Relaxed surfaces of Cs3AsTe3 (P21/c)

Miller indices refer to the conventional cell with roughly a = 9.2 Å, b = 14.0 Å, c = 10.3 Å, beta = 111.8°. A slab's termination, or an adsorbate's site, needn't be the most stable one. Unless it was free, the lattice is the bulk crystal's, which may come from another functional.

A (110) slab (8 As, 24 Cs and 24 Te atoms), relaxed in r2SCAN+rVV10:
56
Lattice="10.1471 0 0 3.5964 16.5303 0 0 0 30.8069" pbc="T T F"
Cs 6.784 14.502 8.151
Te 9.024 11.299 8.319
Cs 6.844 8.044 8.681
As 4.724 4.315 8.757
Te 7.318 4.185 9.009
Te 3.688 1.984 9.366
Cs 12.064 8.956 9.477
Te 5.162 11.508 9.907
Cs 10.848 4.154 10.112
Cs 11.822 12.905 10.384
Cs 6.968 0.806 10.582
As 7.735 11.51 10.577
Te 3.985 6.013 10.681
Te 8.298 13.954 11.409
Te 9.198 7.641 11.703
Te 13.287 15.62 12.427
As 9.721 10.068 12.605
Cs 6.859 4.615 12.779
Cs 2.993 0.528 12.866
Cs 5.694 8.778 12.859
Te 12.326 10.223 13.091
Te 10.276 3.018 13.745
Cs 5.427 12.829 13.749
Cs 1.826 6.479 13.961
As 9.123 0.737 14.387
Te 6.515 1.14 14.375
Cs 10.494 13.691 14.503
Te 8.526 10.291 14.932
Te 5.217 6.24 15.875
Cs 3.249 2.839 16.304
Te 7.229 15.391 16.432
As 4.621 15.794 16.42
Cs 11.917 10.051 16.846
Cs 8.317 3.702 17.058
Te 3.468 13.512 17.062
Te 1.417 6.308 17.716
Cs 8.05 7.752 17.948
Cs 10.75 16.002 17.941
Cs 6.884 11.915 18.028
As 4.023 6.463 18.202
Te 0.456 0.911 18.38
Te 4.545 8.889 19.104
Te 5.445 2.577 19.398
Te 9.759 10.517 20.126
As 6.009 5.021 20.23
Cs 6.776 15.724 20.225
Cs 1.921 3.625 20.423
Cs 2.896 12.376 20.695
Te 8.581 5.022 20.9
Cs 1.679 7.574 21.33
Te 10.056 14.546 21.441
Te 6.426 12.346 21.798
Cs 6.9 8.486 22.126
As 9.019 12.216 22.05
Te 4.719 5.231 22.488
Cs 6.959 2.029 22.656

A (110) slab (8 As, 24 Cs and 24 Te atoms), relaxed in r2SCAN+rVV10 with the first 26 atoms held:
56
Lattice="10.1471 0 0 3.5964 16.5303 0 0 0 30.9483" pbc="T T F"
Te 7.208 3.998 12.733
As 4.595 4.391 12.722
Cs 6.836 7.924 12.722
Cs 5.336 15.158 13.016
Te 3.419 2.101 13.284
Cs 11.909 8.751 13.275
Te 5.058 11.388 14.043
Cs 11.685 12.861 14.011
Cs 10.728 4.532 14.105
Cs 6.813 0.609 14.34
As 7.672 11.529 14.41
Te 4.048 5.995 14.731
Te 8.219 13.999 15.123
Te 9.121 7.633 15.826
Te 13.292 15.637 16.217
As 9.668 10.103 16.539
Cs 6.931 4.493 16.609
Cs 3.015 0.569 16.843
Cs 5.655 8.771 16.937
Te 12.282 10.244 16.905
Te 10.324 3.001 17.664
Cs 5.431 12.881 17.673
Cs 1.857 6.474 17.932
As 9.149 0.71 18.226
Te 6.535 1.103 18.216
Cs 10.504 13.708 18.226
Te 12.615 12.764 8.448
Te 3.191 4.369 8.517
Cs 11.071 9.366 8.724
As 13.302 15.214 8.933
Cs 6.68 5.652 9.168
Te 5.772 15.277 9.352
Cs 9.302 13.92 9.657
Cs 5.169 1.495 10.07
Te 3.976 8.062 10.179
Cs 0.54 2.334 10.307
Cs 5.423 11.557 10.275
As 2.671 5.794 10.616
Te 10.192 6.293 10.588
Te 12.116 15.831 11.244
Te 8.869 11.105 12.072
Te 8.471 10.527 18.876
Te 5.224 5.801 19.705
As 4.522 15.838 20.332
Te 7.148 15.339 20.361
Cs 3.056 2.768 20.641
Cs 11.917 10.075 20.674
Te 3.217 13.57 20.769
Cs 8.574 3.607 20.878
Cs 8.038 7.712 21.291
Te 1.421 6.355 21.596
Cs 10.66 15.98 21.781
As 4.038 6.418 22.015
Cs 6.269 12.266 22.225
Te 0.405 0.733 22.431
Te 4.725 8.868 22.5

A (100) slab (8 As, 24 Cs and 24 Te atoms), relaxed in r2SCAN+rVV10:
56
Lattice="10.1471 0 0 0 13.7448 0 0 0 34.4753" pbc="T T F"
Cs 2.849 7.298 7.91
Cs 7.923 13.319 7.91
Te 0.265 1.528 9.718
Te 5.338 5.345 9.718
Cs 8.104 7.868 10.507
Te 4.539 9.314 10.466
Te 9.612 11.303 10.466
Cs 3.03 12.749 10.507
Te 6.577 0.451 11.139
Te 1.503 6.421 11.139
As 4.095 6.894 11.429
As 9.169 13.723 11.429
Cs 3.294 2.939 11.887
Cs 8.368 3.934 11.887
Cs 1.757 9.75 13.24
Cs 6.831 10.868 13.24
As 6.126 6.901 13.926
As 1.053 13.716 13.926
Te 8.729 7.22 14.234
Te 3.655 13.397 14.234
Te 0.494 2.42 14.673
Te 5.567 4.452 14.673
Cs 7.156 0.916 15.018
Cs 2.083 5.956 15.018
Te 4.882 8.498 15.609
Te 9.955 12.119 15.609
Cs 3.387 2.291 17.084
Cs 8.46 4.582 17.084
Cs 8.237 9.163 17.392
Cs 3.164 11.454 17.392
Te 6.743 1.626 18.866
Te 1.669 5.246 18.866
Cs 4.468 7.789 19.457
Cs 9.541 12.829 19.457
Te 0.984 9.292 19.802
Te 6.057 11.325 19.802
Te 2.895 0.347 20.242
Te 7.969 6.525 20.242
As 5.498 0.029 20.549
As 0.424 6.844 20.549
Cs 9.867 2.877 21.235
Cs 4.793 3.995 21.235
Cs 8.33 9.811 22.588
Cs 3.256 10.806 22.588
As 7.529 0.021 23.047
As 2.455 6.851 23.047
Te 5.048 7.323 23.336
Te 10.121 13.294 23.336
Cs 3.521 0.996 23.968
Te 7.085 2.442 24.009
Te 2.012 4.43 24.009
Cs 8.594 5.877 23.968
Te 1.213 8.4 24.758
Te 6.286 12.217 24.758
Cs 8.775 0.426 26.565
Cs 3.701 6.447 26.565
